Relaxed crystal structures

RuIrTaSe6 (P-31c), relaxed in r2SCAN+rVV10:
{"group": "P-31c", "cell": {"a": 5.941, "c": 11.684}, "sites": [["Ru", "2c", "1/3", "2/3", 0.25], ["Ir", "2b", 0, 0, 0], ["Ta", "2a", 0, 0, 0.25], ["Se", "12i", 0.0214, 0.3612, 0.6221]]}

RuIrTaSe6 (Cm), relaxed in r2SCAN+rVV10:
{"group": "Cm", "cell": {"a": 16.003, "b": 3.667, "c": 6.118, "beta": 97.4}, "sites": [["Ru", "2a", 0, 0, 0], ["Ta", "2a", 0.6814, 0, 0.5669], ["Ir", "2a", 0.3418, 0, 0.4567], ["Se", "2a", 0.0804, 0, 0.386], ["Se", "2a", 0.5911, 0, 0.89], ["Se", "2a", 0.2685, 0, 0.7892], ["Se", "2a", 0.7565, 0, 0.2379], ["Se", "2a", 0.9342, 0, 0.614], ["Se", "2a", 0.4164, 0, 0.1117]]}

RuIrTaSe6 (Pmn21), relaxed in r2SCAN+rVV10:
{"group": "Pmn2_1", "cell": {"a": 3.591, "b": 17.441, "c": 12.326}, "sites": [["Ru", "2a", 0, 0.0074, 0.008], ["Ru", "2a", 0, 0.8635, 0.5055], ["Ir", "2a", 0, 0.3307, 0.0085], ["Ta", "2a", 0, 0.5342, 0.4995], ["Ta", "2a", 0, 0.6778, 0.0076], ["Ir", "2a", 0, 0.1865, 0.5018], ["Se", "2a", 0, 0.9596, 0.6407], ["Se", "2a", 0, 0.1035, 0.8731], ["Se", "2a", 0, 0.2059, 0.1089], ["Se", "2a", 0, 0.0612, 0.4033], ["Se", "2a", 0, 0.6313, 0.6434], ["Se", "2a", 0, 0.43, 0.8601], ["Se", "2a", 0, 0.541, 0.1128], ["Se", "2a", 0, 0.7343, 0.4037], ["Se", "2a", 0, 0.7771, 0.8662], ["Se", "2a", 0, 0.2872, 0.6477], ["Se", "2a", 0, 0.3972, 0.3928], ["Se", "2a", 0, 0.8775, 0.1084]]}

TaIrSe4 (Pmn21), relaxed in r2SCAN+rVV10:
{"group": "Pmn2_1", "cell": {"a": 3.599, "b": 11.703, "c": 12.494}, "sites": [["Ir", "2a", 0, 0.0338, 0.0085], ["Ta", "2a", 0, 0.7643, 0.5026], ["Ta", "2a", 0, 0.551, 0.0113], ["Ir", "2a", 0, 0.2483, 0.503], ["Se", "2a", 0, 0.9121, 0.6422], ["Se", "2a", 0, 0.1839, 0.8645], ["Se", "2a", 0, 0.3468, 0.1164], ["Se", "2a", 0, 0.0619, 0.4028], ["Se", "2a", 0, 0.6962, 0.8696], ["Se", "2a", 0, 0.3965, 0.6492], ["Se", "2a", 0, 0.5604, 0.3988], ["Se", "2a", 0, 0.8476, 0.1081]]}

RuIrTaSe6 (P-1), relaxed in r2SCAN+rVV10:
{"group": "P-1", "cell": {"a": 10.426, "b": 6.83, "c": 7.129, "alpha": 62.57, "beta": 74.69, "gamma": 59.87}, "sites": [["Ta", "2i", 0.8386, 0.8062, 0.001], ["Ru", "2i", 0.1358, 0.7857, 0.0073], ["Ir", "2i", 0.4912, 0.7866, 0.0036], ["Se", "2i", 0.2718, 0.774, 0.2672], ["Se", "2i", 0.9368, 0.8048, 0.2874], ["Se", "2i", 0.6091, 0.7916, 0.2629], ["Se", "2i", 0.6136, 0.3239, 0.1909], ["Se", "2i", 0.9371, 0.3138, 0.2372], ["Se", "2i", 0.2693, 0.3132, 0.2072]]}

RuIrTaSe6 (P1), relaxed in r2SCAN+rVV10:
{"group": "P1", "cell": {"a": 6.154, "b": 5.911, "c": 6.242, "alpha": 90.48, "beta": 90.6, "gamma": 120.88}, "sites": [["Ta", "1a", 0.282, 0, 0], ["Ru", "1a", 0.0204, 0.2929, 0.0058], ["Ir", "1a", 0.7351, 0.7292, 0.004], ["Se", "1a", 0.0185, 0.0172, 0.2964], ["Se", "1a", 0.3716, 0.6832, 0.2224], ["Se", "1a", 0.6976, 0.3464, 0.2165], ["Se", "1a", 0.6598, 0.0122, 0.7682], ["Se", "1a", 0.0003, 0.6421, 0.7466], ["Se", "1a", 0.3732, 0.3764, 0.7606]]}

RuIrTaSe6 (Cm), relaxed in r2SCAN+rVV10:
{"group": "Cm", "cell": {"a": 115.801, "b": 3.665, "c": 6.057, "beta": 92.42}, "sites": [["Ru", "2a", 0, 0, 0], ["Ru", "2a", 0.5212, 0, 0.5164], ["Ru", "2a", 0.4788, 0, 0.4836], ["Ru", "2a", 0.0427, 0, 0.0331], ["Ru", "2a", 0.9573, 0, 0.9669], ["Ru", "2a", 0.5634, 0, 0.5426], ["Ru", "2a", 0.4366, 0, 0.4575], ["Ir", "2a", 0.0858, 0, 0.0734], ["Ir", "2a", 0.9142, 0, 0.9269], ["Ir", "2a", 0.6597, 0, 0.9623], ["Ir", "2a", 0.3403, 0, 0.0385], ["Ir", "2a", 0.1881, 0, 0.9665], ["Ir", "2a", 0.8119, 0, 0.0358], ["Ir", "2a", 0.7612, 0, 0.0048], ["Ta", "2a", 0.6079, 0, 0.9823], ["Ta", "2a", 0.3921, 0, 0.018], ["Ta", "2a", 0.1391, 0, 0.9732], ["Ta", "2a", 0.8609, 0, 0.0272], ["Ta", "2a", 0.7088, 0, 0.9656], ["Ta", "2a", 0.2914, 0, 0.0407], ["Ta", "2a", 0.2406, 0, 1.0037], ["Se", "2a", 0.0087, 0, 0.6341], ["Se", "2a", 0.9913, 0, 0.366], ["Se", "2a", 0.5125, 0, 0.1372], ["Se", "2a", 0.4875, 0, 0.8628], ["Se", "2a", 0.53, 0, 0.8968], ["Se", "2a", 0.47, 0, 0.1033], ["Se", "2a", 0.0338, 0, 0.4003], ["Se", "2a", 0.9662, 0, 0.5997], ["Se", "2a", 0.0512, 0, 0.668], ["Se", "2a", 0.9488, 0, 0.3321], ["Se", "2a", 0.5551, 0, 0.1711], ["Se", "2a", 0.4449, 0, 0.8289], ["Se", "2a", 0.5733, 0, 0.9232], ["Se", "2a", 0.4267, 0, 0.0769], ["Se", "2a", 0.0761, 0, 0.4442], ["Se", "2a", 0.9239, 0, 0.5558], ["Se", "2a", 0.5957, 0, 0.2958], ["Se", "2a", 0.4043, 0, 0.7044], ["Se", "2a", 0.0989, 0, 0.7382], ["Se", "2a", 0.9011, 0, 0.2622], ["Se", "2a", 0.1198, 0, 0.2102], ["Se", "2a", 0.8802, 0, 0.7899], ["Se", "2a", 0.6271, 0, 0.7445], ["Se", "2a", 0.3729, 0, 0.2564], ["Se", "2a", 0.6449, 0, 0.2522], ["Se", "2a", 0.3551, 0, 0.7485], ["Se", "2a", 0.1538, 0, 0.6922], ["Se", "2a", 0.8463, 0, 0.3082], ["Se", "2a", 0.1699, 0, 0.1747], ["Se", "2a", 0.8301, 0, 0.8264], ["Se", "2a", 0.6781, 0, 0.752], ["Se", "2a", 0.322, 0, 0.2495], ["Se", "2a", 0.6938, 0, 0.2382], ["Se", "2a", 0.3062, 0, 0.763], ["Se", "2a", 0.2035, 0, 0.6822], ["Se", "2a", 0.7966, 0, 0.3233], ["Se", "2a", 0.22, 0, 0.2054], ["Se", "2a", 0.7799, 0, 0.8017], ["Se", "2a", 0.7293, 0, 0.7635], ["Se", "2a", 0.2708, 0, 0.2273], ["Se", "2a", 0.7458, 0, 0.2865], ["Se", "2a", 0.2556, 0, 0.7328]]}

RuIrTaSe6 (Pmn21), relaxed in r2SCAN+rVV10:
{"group": "Pmn2_1", "cell": {"a": 3.59, "b": 11.625, "c": 36.953}, "sites": [["Ir", "2a", 0, 0.0024, 0.0008], ["Ta", "2a", 0, 0.7961, 0.498], ["Ta", "2a", 0, 0.5185, 0.0016], ["Ir", "2a", 0, 0.2804, 0.4989], ["Se", "2a", 0, 0.942, 0.546], ["Se", "2a", 0, 0.1509, 0.9513], ["Se", "2a", 0, 0.3142, 0.0366], ["Se", "2a", 0, 0.0937, 0.465], ["Se", "2a", 0, 0.6646, 0.9536], ["Se", "2a", 0, 0.4293, 0.5484], ["Se", "2a", 0, 0.5919, 0.4629], ["Se", "2a", 0, 0.8156, 0.0347], ["Ir", "2a", 0, 0.0662, 0.3309], ["Ta", "2a", 0, 0.7323, 0.8288], ["Ta", "2a", 0, 0.5826, 0.3319], ["Ir", "2a", 0, 0.2166, 0.8288], ["Se", "2a", 0, 0.8801, 0.8763], ["Se", "2a", 0, 0.2166, 0.2819], ["Se", "2a", 0, 0.3787, 0.3675], ["Se", "2a", 0, 0.0294, 0.795], ["Se", "2a", 0, 0.7276, 0.2836], ["Se", "2a", 0, 0.3645, 0.8786], ["Se", "2a", 0, 0.5285, 0.7936], ["Se", "2a", 0, 0.8793, 0.3645], ["Ru", "2a", 0, 0.0084, 0.6647], ["Ru", "2a", 0, 0.7933, 0.1652], ["Ru", "2a", 0, 0.509, 0.666], ["Ru", "2a", 0, 0.2939, 0.1641], ["Se", "2a", 0, 0.9424, 0.2088], ["Se", "2a", 0, 0.4373, 0.2096], ["Se", "2a", 0, 0.1575, 0.6211], ["Se", "2a", 0, 0.6524, 0.6205], ["Se", "2a", 0, 0.3127, 0.6991], ["Se", "2a", 0, 0.8126, 0.6973], ["Se", "2a", 0, 0.0978, 0.1308], ["Se", "2a", 0, 0.5973, 0.1327]]}

RuIrTaSe6 (C2/m), relaxed in r2SCAN+rVV10:
{"group": "I2/m", "cell": {"a": 12.725, "b": 3.587, "c": 17.448, "beta": 102.31}, "sites": [["Ru", "4i", 0.7497, 0, 0.8146], ["Ir", "4i", 0.2548, 0, 0.5095], ["Ta", "4i", 0.7477, 0, 0.1438], ["Se", "4i", 0.8823, 0, 0.7384], ["Se", "4i", 0.3529, 0, 0.3993], ["Se", "4i", 0.6499, 0, 0.9287], ["Se", "4i", 0.8893, 0, 0.0678], ["Se", "4i", 0.1092, 0, 0.5873], ["Se", "4i", 0.3602, 0, 0.7368]]}

RuIrTaSe6 (Pnma), relaxed in r2SCAN+rVV10:
{"group": "Pnma", "cell": {"a": 17.452, "b": 3.592, "c": 12.337}, "sites": [["Ru", "4c", 0.0644, 0.25, 0.0024], ["Ir", "4c", 0.2415, 0.25, 0.4993], ["Ta", "4c", 0.3942, 0.25, 0.005], ["Se", "4c", 0.0313, 0.25, 0.3902], ["Se", "4c", 0.14, 0.25, 0.6448], ["Se", "4c", 0.1938, 0.25, 0.1048], ["Se", "4c", 0.2955, 0.25, 0.8635], ["Se", "4c", 0.3662, 0.25, 0.4002], ["Se", "4c", 0.4697, 0.25, 0.6342]]}

RuIrTaSe6 (Pmn21), relaxed in r2SCAN:
{"group": "Pmn2_1", "cell": {"a": 3.602, "b": 17.53, "c": 12.876}, "sites": [["Ru", "2a", 0, 0.0087, 0.008], ["Ru", "2a", 0, 0.862, 0.5054], ["Ir", "2a", 0, 0.3317, 0.0085], ["Ta", "2a", 0, 0.5326, 0.5009], ["Ta", "2a", 0, 0.679, 0.0083], ["Ir", "2a", 0, 0.1849, 0.5028], ["Se", "2a", 0, 0.9578, 0.6345], ["Se", "2a", 0, 0.1045, 0.879], ["Se", "2a", 0, 0.2073, 0.1042], ["Se", "2a", 0, 0.06, 0.4083], ["Se", "2a", 0, 0.6302, 0.6376], ["Se", "2a", 0, 0.4317, 0.8673], ["Se", "2a", 0, 0.5423, 0.1097], ["Se", "2a", 0, 0.7328, 0.408], ["Se", "2a", 0, 0.778, 0.8732], ["Se", "2a", 0, 0.2859, 0.6421], ["Se", "2a", 0, 0.3957, 0.3987], ["Se", "2a", 0, 0.879, 0.1042]]}

RuIrTaSe6 (C2/m), relaxed in r2SCAN+rVV10:
{"group": "C2/m", "cell": {"a": 14.432, "b": 3.593, "c": 30.014, "beta": 97.13}, "sites": [["Ru", "4i", 0.1277, 0, 0.1121], ["Ru", "4i", 0.3017, 0, 0.9509], ["Ir", "4i", 0.2077, 0, 0.5488], ["Ir", "4i", 0.4669, 0, 0.79], ["Ta", "4i", 0.0399, 0, 0.7238], ["Ta", "4i", 0.3632, 0, 0.3845], ["Se", "4i", 0.0173, 0, 0.8452], ["Se", "4i", 0.0434, 0, 0.5683], ["Se", "4i", 0.1209, 0, 0.2577], ["Se", "4i", 0.1562, 0, 0.9923], ["Se", "4i", 0.1908, 0, 0.6774], ["Se", "4i", 0.203, 0, 0.4041], ["Se", "4i", 0.2831, 0, 0.0952], ["Se", "4i", 0.3268, 0, 0.8311], ["Se", "4i", 0.3466, 0, 0.506], ["Se", "4i", 0.3677, 0, 0.2285], ["Se", "4i", 0.4574, 0, 0.934], ["Se", "4i", 0.4861, 0, 0.6619]]}
